Trigonal Ti3Mo3Au2 from first principles

This crystal was derived from Ti3Nb3Au2 (R32; itself a constructed crystal) by replacing Nb by Mo.

Method
The geometry is from r2SCAN (our DFT code, 500 eV cutoff) under symmetry constraints. Single-point runs followed with the hybrid HSE06 (our DFT code). Values from PBEsol (our DFT code) and the machine-learned potential PET-MAD-S 1.6 follow a separate relaxation.

Computing times, on virtual CPUs of a shared AMD EPYC server
Method | k-points | One run
r2SCAN (our DFT code) | 7×7×7 | 62 s on 1 CPU
PBEsol (our DFT code) | 7×7×7 | 40 s on 1 CPU
MS-PBEl (VASP) | 7×7×7 | not given
r2SCAN+rVV10 (our DFT code) | 7×7×7 | 38 s on 1 CPU
HISS (our DFT code) | 6×6×6 | 2.8 min on 4 CPUs
HSE06 (our DFT code) | 6×6×6 | 72 s on 4 CPUs
PET-MAD-S 1.6 | n/a | under 1 s on 1 CPU
PBEsol+DMFT (w2dynamics) | 8×8×8 | not given
One run is the wall time to compute the 8-atom cell from scratch, at fixed geometry with those k-points, plus any analysis of its bands, orbitals and charges, which differs between methods. DMFT's k-points and times are for primitive cells, which can have fewer atoms, and one run covers its bands and all the iterations of its loop.

HSE06 tends to make a metal's bands too wide and its moments too large, so a GGA is often nearer to measurement. The density of states is a broadened average over interpolated bands, and can be 20% or more from the value at the Fermi level itself.

Properties
Property | Method and value
Formation energy (eV/atom) | r2SCAN gives −0.197, PBEsol gives −0.217, PET-MAD-S 1.6 gives −0.184
Volume per atom (Å³) | r2SCAN gives 16.06, PBEsol gives 15.72, PET-MAD-S 1.6 gives 15.89
Bulk modulus (GPa) | PBEsol gives 202, PET-MAD-S 1.6 gives 178
Density of states at E_F (states/eV per atom) | r2SCAN gives 0.96, HSE06 gives 0.74, PBEsol gives 1.01
Shear modulus (GPa) | PBEsol gives 82, PET-MAD-S 1.6 gives 76
Debye temperature from elasticity (K) | PBEsol gives 366, PET-MAD-S 1.6 gives 352
Highest phonon at Γ (cm⁻¹) | PBEsol gives 293, PET-MAD-S 1.6 gives 282

It has no band gap in r2SCAN, and the states at the Fermi level are mainly Mo d and Ti d. It has none in HISS or HSE06 either. Dynamical mean-field theory (PBEsol+DMFT in w2dynamics; U = 3.2 eV and J = 0.53 eV on Mo d; U = 3.7 eV and J = 0.57 eV on Ti d) describes the paramagnet at 600 K. Such results depend on U and J. The paramagnet is a Fermi liquid. It has a mass enhancement of 1.2 and no large unscreened d moment.

Stability
At 0 K, r2SCAN finds no imaginary vibration in a supercell of 64 atoms.

Structure
{"space_group": "R32 (No. 155, hexagonal axes)", "abc_angstrom": [7.096, 7.096, 8.84], "angles": [90, 90, 120], "sites": [["Ti", "9d", 0, 0.2593, 0], ["Mo", "9e", 0, 0.7654, 0.5], ["Au", "6c", 0, 0, 0.2343]]}